Relaxed structures: Pm-3m TbZn(100) on P63/mmc PtSn(10-10)

10 cells of TbZn(100) on 6 of PtSn(10-10), with [012] along [1-210]; the film is strained by +4.1% and +3.4% in the plane and −3.5% along its normal. The learned potential PET-MAD placed the film on the substrate, for up to three pairs of terminations. DFT then relaxed up to 6 Å on each side of the interface, with the rest of the substrate held and the rest of the film rigid, and the same atoms of each slab alone.

The interface (48 Pt, 48 Sn, 40 Tb and 40 Zn atoms), relaxed in r2SCAN+rVV10:
176
Lattice="8.2561 0 0 0 16.3988 0 0 0 40.32" pbc="T T F"
Sn 4.127 1.37 7.044
Sn 8.255 1.37 7.044
Sn 4.127 6.836 7.044
Sn 8.255 6.836 7.044
Sn 4.127 12.302 7.044
Sn 8.255 12.302 7.044
Pt 2.061 2.757 8.1
Pt 6.189 2.757 8.1
Pt 2.06 5.452 8.104
Pt 6.188 5.452 8.104
Pt 2.061 8.223 8.1
Pt 6.189 8.223 8.1
Pt 2.06 10.918 8.104
Pt 6.188 10.918 8.104
Pt 2.061 13.689 8.1
Pt 6.189 13.689 8.1
Pt 2.06 16.384 8.104
Pt 6.188 16.384 8.104
Sn 4.127 4.101 9.237
Sn 8.255 4.101 9.237
Sn 4.127 9.567 9.237
Sn 8.255 9.567 9.237
Sn 4.127 15.034 9.237
Sn 8.255 15.034 9.237
Sn 2.066 1.369 10.435
Sn 6.194 1.369 10.435
Sn 2.066 6.836 10.435
Sn 6.194 6.836 10.435
Sn 2.066 12.302 10.435
Sn 6.194 12.302 10.435
Pt 4.126 -0.001 11.615
Pt 8.254 -0.001 11.615
Pt -0.001 2.734 11.617
Pt 4.127 2.734 11.617
Pt 4.126 5.465 11.615
Pt 8.254 5.465 11.615
Pt -0.001 8.2 11.617
Pt 4.127 8.2 11.617
Pt 4.126 10.932 11.615
Pt 8.254 10.932 11.615
Pt -0.001 13.667 11.617
Pt 4.127 13.667 11.617
Sn 2.064 4.1 12.79
Sn 6.192 4.1 12.79
Sn 2.064 9.566 12.79
Sn 6.192 9.566 12.79
Sn 2.064 15.032 12.79
Sn 6.192 15.032 12.79
Sn 0 1.367 13.982
Sn 4.128 1.367 13.982
Sn 0 6.833 13.982
Sn 4.128 6.833 13.982
Sn 0 12.299 13.982
Sn 4.128 12.299 13.982
Pt 2.07 2.739 15.134
Pt 6.185 2.735 15.143
Pt 2.091 5.478 15.144
Pt 6.174 5.478 15.145
Pt 2.061 16.391 15.14
Pt 6.197 16.393 15.135
Pt 2.059 8.206 15.182
Pt 6.19 8.203 15.19
Pt 2.061 10.928 15.197
Pt 6.189 10.931 15.19
Pt 2.034 13.651 15.152
Pt 6.221 13.655 15.159
Sn 0.003 4.184 16.261
Sn 4.125 14.93 16.263
Sn 4.138 4.125 16.427
Sn 4.13 9.561 16.447
Sn 0.002 15.013 16.448
Sn 8.249 9.577 16.451
Sn 6.205 1.349 17.491
Sn 2.073 1.375 17.473
Sn 2.129 6.785 17.529
Sn 6.199 6.779 17.549
Sn 1.984 12.344 17.555
Sn 6.186 12.363 17.566
Pt 0.076 2.726 18.486
Pt 4.037 16.393 18.485
Pt 8.229 0.056 18.781
Pt 4.228 2.685 18.758
Pt 0.069 5.446 18.806
Pt 4.143 8.106 18.868
Pt 8.254 8.135 18.855
Pt 4.129 11.002 18.863
Pt 8.216 11.032 18.897
Pt 3.998 13.682 18.852
Pt 4.234 5.43 19.002
Pt 8.253 13.707 19.093
Sn 6.062 15.196 19.641
Sn 2.062 9.58 19.669
Sn 2.103 3.843 19.817
Sn 6.184 9.553 19.788
Sn 6.41 3.779 19.87
Sn 2.062 15.414 20.046
Tb 1.995 6.681 20.773
Tb 6.415 6.682 20.864
Tb 5.968 12.403 20.883
Tb 2.09 12.461 20.86
Tb 4.469 0.874 21.185
Tb 0.346 1.87 21.327
Tb 4.34 4.178 21.848
Tb 4.015 9.242 21.898
Tb 0.101 9.776 21.904
Tb 7.816 15.05 21.949
Zn 2.135 16.117 22.824
Zn 7.617 4.362 23.02
Zn 4.623 14.589 23.063
Zn 2.754 2.373 23.291
Zn 6.327 1.188 23.402
Zn 4.427 6.542 23.391
Zn 8.05 12.474 23.38
Zn 1.445 7.772 23.533
Zn 2.605 11.092 23.553
Zn 6.187 9.32 23.75
Tb 5.319 11.952 24.728
Tb 2.011 5.094 24.761
Tb 7.099 6.833 24.803
Tb 2.134 13.678 24.824
Tb 3.854 0.381 25.035
Tb 0.412 1.898 24.976
Tb 5.412 3.662 24.984
Tb 6.984 15.063 25.037
Tb 3.675 8.626 25.194
Tb 0.401 10.213 25.184
Zn 6.207 1.185 26.657
Zn 2.904 2.825 26.657
Zn 7.858 4.465 26.657
Zn 4.556 6.105 26.657
Zn 1.253 7.745 26.657
Zn 6.207 9.384 26.657
Zn 2.904 11.024 26.657
Zn 7.858 12.664 26.657
Zn 4.556 14.304 26.657
Zn 1.253 15.944 26.657
Tb 3.73 0.365 28.369
Tb 0.428 2.005 28.369
Tb 5.381 3.645 28.369
Tb 2.079 5.285 28.369
Tb 7.032 6.925 28.369
Tb 3.73 8.564 28.369
Tb 0.428 10.204 28.369
Tb 5.381 11.844 28.369
Tb 2.079 13.484 28.369
Tb 7.032 15.124 28.369
Zn 6.21 1.187 30.056
Zn 2.907 2.827 30.056
Zn 7.861 4.467 30.056
Zn 4.559 6.107 30.056
Zn 1.256 7.747 30.056
Zn 6.21 9.386 30.056
Zn 2.907 11.026 30.056
Zn 7.861 12.666 30.056
Zn 4.559 14.306 30.056
Zn 1.256 15.946 30.056
Tb 3.727 0.36 31.815
Tb 0.424 2 31.815
Tb 5.378 3.64 31.815
Tb 2.075 5.279 31.815
Tb 7.029 6.919 31.815
Tb 3.727 8.559 31.815
Tb 0.424 10.199 31.815
Tb 5.378 11.839 31.815
Tb 2.075 13.479 31.815
Tb 7.029 15.119 31.815
Zn 6.206 1.179 33.296
Zn 2.904 2.819 33.296
Zn 7.858 4.459 33.296
Zn 4.555 6.099 33.296
Zn 1.253 7.738 33.296
Zn 6.206 9.378 33.296
Zn 2.904 11.018 33.296
Zn 7.858 12.658 33.296
Zn 4.555 14.298 33.296
Zn 1.253 15.938 33.296

The strained slab of Pm-3m TbZn(100) alone (40 Tb and 40 Zn atoms), relaxed in r2SCAN+rVV10:
80
Lattice="8.2561 0 0 0 16.3988 0 0 0 25.6" pbc="T T F"
Tb 3.748 0.343 7.019
Tb 0.446 1.984 7.018
Tb 5.399 3.624 7.019
Tb 2.097 5.265 7.019
Tb 7.051 6.904 7.019
Tb 3.748 8.544 7.019
Tb 0.445 10.184 7.02
Tb 5.399 11.823 7.021
Tb 2.097 13.463 7.02
Tb 7.05 15.102 7.019
Zn 6.226 1.165 8.535
Zn 2.923 2.804 8.534
Zn 7.877 4.444 8.535
Zn 4.575 6.085 8.536
Zn 1.272 7.724 8.537
Zn 6.226 9.363 8.538
Zn 2.923 11.004 8.538
Zn 7.877 12.644 8.538
Zn 4.575 14.284 8.538
Zn 1.272 15.924 8.535
Tb 3.747 0.346 10.308
Tb 0.445 1.984 10.308
Tb 5.399 3.623 10.308
Tb 2.098 5.262 10.308
Tb 7.051 6.903 10.309
Tb 3.747 8.543 10.309
Tb 0.445 10.184 10.309
Tb 5.398 11.822 10.309
Tb 2.097 13.465 10.309
Tb 7.049 15.103 10.309
Zn 6.224 1.164 12.01
Zn 2.922 2.804 12.01
Zn 7.875 4.444 12.01
Zn 4.573 6.084 12.01
Zn 1.271 7.724 12.01
Zn 6.224 9.364 12.01
Zn 2.922 11.004 12.01
Zn 7.875 12.643 12.01
Zn 4.573 14.283 12.01
Zn 1.271 15.923 12.01
Tb 3.747 0.344 13.722
Tb 0.445 1.984 13.722
Tb 5.399 3.624 13.722
Tb 2.096 5.264 13.722
Tb 7.05 6.904 13.722
Tb 3.747 8.544 13.722
Tb 0.445 10.184 13.722
Tb 5.399 11.823 13.722
Tb 2.096 13.463 13.722
Tb 7.05 15.103 13.722
Zn 6.227 1.166 15.41
Zn 2.925 2.806 15.41
Zn 7.878 4.446 15.41
Zn 4.576 6.086 15.41
Zn 1.274 7.726 15.41
Zn 6.227 9.366 15.41
Zn 2.925 11.006 15.41
Zn 7.878 12.646 15.41
Zn 4.576 14.285 15.41
Zn 1.274 15.925 15.41
Tb 3.744 0.339 17.169
Tb 0.442 1.979 17.169
Tb 5.395 3.619 17.169
Tb 2.093 5.259 17.169
Tb 7.046 6.899 17.169
Tb 3.744 8.539 17.169
Tb 0.442 10.178 17.169
Tb 5.395 11.818 17.169
Tb 2.093 13.458 17.169
Tb 7.046 15.098 17.169
Zn 6.224 1.158 18.649
Zn 2.921 2.798 18.649
Zn 7.875 4.438 18.649
Zn 4.572 6.078 18.649
Zn 1.27 7.718 18.649
Zn 6.224 9.358 18.649
Zn 2.921 10.998 18.649
Zn 7.875 12.637 18.649
Zn 4.572 14.277 18.649
Zn 1.27 15.917 18.649

The interface (48 Pt, 48 Sn, 40 Tb and 40 Zn atoms), relaxed in r2SCAN+rVV10:
176
Lattice="8.2561 0 0 0 16.3988 0 0 0 40.32" pbc="T T F"
Sn 4.127 1.37 7.259
Sn 8.255 1.37 7.259
Sn 4.127 6.836 7.259
Sn 8.255 6.836 7.259
Sn 4.127 12.302 7.259
Sn 8.255 12.302 7.259
Pt 2.061 2.757 8.315
Pt 6.189 2.757 8.315
Pt 2.06 5.452 8.319
Pt 6.188 5.452 8.319
Pt 2.061 8.223 8.315
Pt 6.189 8.223 8.315
Pt 2.06 10.918 8.319
Pt 6.188 10.918 8.319
Pt 2.061 13.689 8.315
Pt 6.189 13.689 8.315
Pt 2.06 16.384 8.319
Pt 6.188 16.384 8.319
Sn 4.127 4.101 9.452
Sn 8.255 4.101 9.452
Sn 4.127 9.567 9.452
Sn 8.255 9.567 9.452
Sn 4.127 15.034 9.452
Sn 8.255 15.034 9.452
Sn 2.066 1.369 10.651
Sn 6.194 1.369 10.651
Sn 2.066 6.836 10.651
Sn 6.194 6.836 10.651
Sn 2.066 12.302 10.651
Sn 6.194 12.302 10.651
Pt 4.126 -0.001 11.83
Pt 8.254 -0.001 11.83
Pt -0.001 2.734 11.832
Pt 4.127 2.734 11.832
Pt 4.126 5.465 11.83
Pt 8.254 5.465 11.83
Pt -0.001 8.2 11.832
Pt 4.127 8.2 11.832
Pt 4.126 10.932 11.83
Pt 8.254 10.932 11.83
Pt -0.001 13.667 11.832
Pt 4.127 13.667 11.832
Sn 2.064 4.1 13.005
Sn 6.192 4.1 13.005
Sn 2.064 9.566 13.005
Sn 6.192 9.566 13.005
Sn 2.064 15.032 13.005
Sn 6.192 15.032 13.005
Sn 0 1.367 14.197
Sn 4.128 1.367 14.197
Sn 0 6.833 14.197
Sn 4.128 6.833 14.197
Sn 0 12.299 14.197
Sn 4.128 12.299 14.197
Pt 2.05 0.005 15.388
Pt 6.198 0.015 15.392
Pt 2.025 2.741 15.356
Pt 6.227 2.74 15.378
Pt 2.067 5.472 15.4
Pt 6.186 5.477 15.418
Pt 2.048 8.195 15.37
Pt 6.211 8.198 15.364
Pt 2.06 10.925 15.364
Pt 6.209 10.937 15.404
Pt 2.037 13.671 15.365
Pt 6.217 13.673 15.361
Sn 4.12 3.954 16.521
Sn 4.13 9.509 16.548
Sn 4.133 15.012 16.486
Sn 0.003 4.127 16.648
Sn 0.009 9.614 16.622
Sn 8.249 15.071 16.635
Sn 2.031 1.425 17.735
Sn 1.976 12.257 17.695
Sn 6.211 1.459 17.801
Sn 2.042 6.937 17.78
Sn 6.266 6.946 17.796
Sn 6.262 12.315 17.767
Pt 4.129 5.469 18.631
Pt 4.129 10.921 18.814
Pt 4.12 13.63 18.806
Pt 4.161 16.381 18.79
Pt 0.008 0.102 19.019
Pt 8.24 5.585 18.963
Pt 4.19 8.187 19.013
Pt 0.072 8.387 18.999
Pt 0.02 13.689 18.982
Pt 8.255 2.815 19.081
Pt 3.964 2.627 19.229
Pt 0.329 11.1 19.674
Sn 6.254 9.842 19.909
Sn 6.163 14.992 20.022
Sn 2.144 15.065 19.973
Sn 5.951 4.148 20.061
Sn 2.199 4.427 20.168
Sn 2.269 9.364 20.468
Zn 2.58 12.13 20.455
Zn 1.737 1.702 20.767
Zn 5.132 1.019 21.003
Zn 4.083 6.357 21.05
Zn 0.442 7.039 21.168
Zn 7.06 12.522 21.239
Zn 8.086 4.365 21.282
Zn 3.973 13.85 21.614
Zn 0.253 15.844 21.611
Zn 5.292 8.461 21.813
Tb 8.023 9.78 22.544
Tb 4.186 3.267 22.581
Tb 4.505 11.208 22.687
Tb 7.655 1.942 22.787
Tb 1.27 13.128 22.848
Tb 2.877 0.031 22.947
Tb 6.391 6.09 22.94
Tb 6.217 14.855 23.103
Tb 2.86 8.041 23.197
Tb 1.52 4.992 23.276
Zn 5.564 8.888 24.47
Zn 7.015 12.153 24.47
Zn 3.751 13.781 24.524
Zn 2.039 10.659 24.633
Zn 0.448 15.665 24.566
Zn 5.364 0.906 24.666
Zn 2.057 2.377 24.701
Zn 0.307 7.424 24.672
Zn 3.923 5.66 24.775
Zn 6.994 4.002 24.856
Tb 7.865 1.6 26.316
Tb 4.563 3.239 26.316
Tb 1.26 4.879 26.316
Tb 6.214 6.519 26.316
Tb 2.912 8.159 26.316
Tb 7.865 9.799 26.316
Tb 4.563 11.439 26.316
Tb 1.26 13.079 26.316
Tb 6.214 14.719 26.316
Tb 2.912 16.358 26.316
Zn 5.388 0.78 28.028
Zn 2.086 2.42 28.028
Zn 7.04 4.059 28.028
Zn 3.737 5.699 28.028
Zn 0.435 7.339 28.028
Zn 5.388 8.979 28.028
Zn 2.086 10.619 28.028
Zn 7.04 12.259 28.028
Zn 3.737 13.899 28.028
Zn 0.435 15.539 28.028
Tb 7.866 1.599 29.736
Tb 4.564 3.239 29.736
Tb 1.261 4.879 29.736
Tb 6.215 6.519 29.736
Tb 2.913 8.159 29.736
Tb 7.866 9.799 29.736
Tb 4.564 11.439 29.736
Tb 1.261 13.079 29.736
Tb 6.215 14.718 29.736
Tb 2.913 16.358 29.736
Zn 5.389 0.779 31.529
Zn 2.087 2.419 31.529
Zn 7.04 4.059 31.529
Zn 3.738 5.699 31.529
Zn 0.435 7.339 31.529
Zn 5.389 8.979 31.529
Zn 2.087 10.619 31.529
Zn 7.04 12.259 31.529
Zn 3.738 13.899 31.529
Zn 0.435 15.538 31.529
Tb 7.862 1.593 33.074
Tb 4.56 3.233 33.074
Tb 1.257 4.873 33.074
Tb 6.211 6.513 33.074
Tb 2.908 8.153 33.074
Tb 7.862 9.793 33.074
Tb 4.56 11.433 33.074
Tb 1.257 13.072 33.074
Tb 6.211 14.712 33.074
Tb 2.908 16.352 33.074

The strained slab of Pm-3m TbZn(100) alone (40 Tb and 40 Zn atoms), relaxed in r2SCAN+rVV10:
80
Lattice="8.2561 0 0 0 16.3988 0 0 0 25.6" pbc="T T F"
Zn 5.419 0.809 6.914
Zn 2.092 2.43 6.917
Zn 7.065 4.054 6.914
Zn 3.744 5.737 6.919
Zn 0.48 7.352 6.911
Zn 5.381 8.993 6.914
Zn 2.116 10.629 6.92
Zn 7.057 12.279 6.911
Zn 3.749 13.903 6.913
Zn 0.455 15.557 6.919
Tb 4.577 3.262 8.449
Tb 6.24 6.534 8.444
Tb 7.879 9.812 8.445
Tb 6.229 14.735 8.449
Tb 2.937 16.373 8.45
Tb 7.883 1.612 8.46
Tb 1.276 4.893 8.455
Tb 2.927 8.178 8.465
Tb 4.584 11.456 8.456
Tb 1.276 13.091 8.452
Zn 5.404 0.799 10.219
Zn 2.11 2.435 10.22
Zn 7.055 4.078 10.218
Zn 3.762 5.716 10.219
Zn 0.449 7.357 10.22
Zn 5.413 8.993 10.219
Zn 2.102 10.64 10.22
Zn 7.061 12.276 10.218
Zn 3.755 13.917 10.219
Zn 0.457 15.553 10.219
Tb 7.885 1.617 11.89
Tb 4.582 3.257 11.89
Tb 1.28 4.897 11.89
Tb 6.234 6.537 11.89
Tb 2.931 8.176 11.89
Tb 7.885 9.816 11.89
Tb 4.582 11.456 11.89
Tb 1.28 13.096 11.89
Tb 6.234 14.736 11.89
Tb 2.931 16.376 11.89
Zn 5.408 0.797 13.602
Zn 2.105 2.437 13.602
Zn 7.059 4.077 13.602
Zn 3.757 5.717 13.602
Zn 0.454 7.356 13.602
Zn 5.408 8.996 13.602
Zn 2.105 10.636 13.602
Zn 7.059 12.276 13.602
Zn 3.757 13.916 13.602
Zn 0.454 15.556 13.602
Tb 7.886 1.617 15.31
Tb 4.583 3.256 15.31
Tb 1.281 4.896 15.31
Tb 6.234 6.536 15.31
Tb 2.932 8.176 15.31
Tb 7.886 9.816 15.31
Tb 4.583 11.456 15.31
Tb 1.281 13.096 15.31
Tb 6.234 14.736 15.31
Tb 2.932 16.375 15.31
Zn 5.408 0.797 17.103
Zn 2.106 2.437 17.103
Zn 7.06 4.077 17.103
Zn 3.757 5.716 17.103
Zn 0.455 7.356 17.103
Zn 5.408 8.996 17.103
Zn 2.106 10.636 17.103
Zn 7.06 12.276 17.103
Zn 3.757 13.916 17.103
Zn 0.455 15.556 17.103
Tb 7.881 1.611 18.648
Tb 4.579 3.25 18.648
Tb 1.277 4.89 18.648
Tb 6.23 6.53 18.648
Tb 2.928 8.17 18.648
Tb 7.881 9.81 18.648
Tb 4.579 11.45 18.648
Tb 1.277 13.09 18.648
Tb 6.23 14.729 18.648
Tb 2.928 16.369 18.648
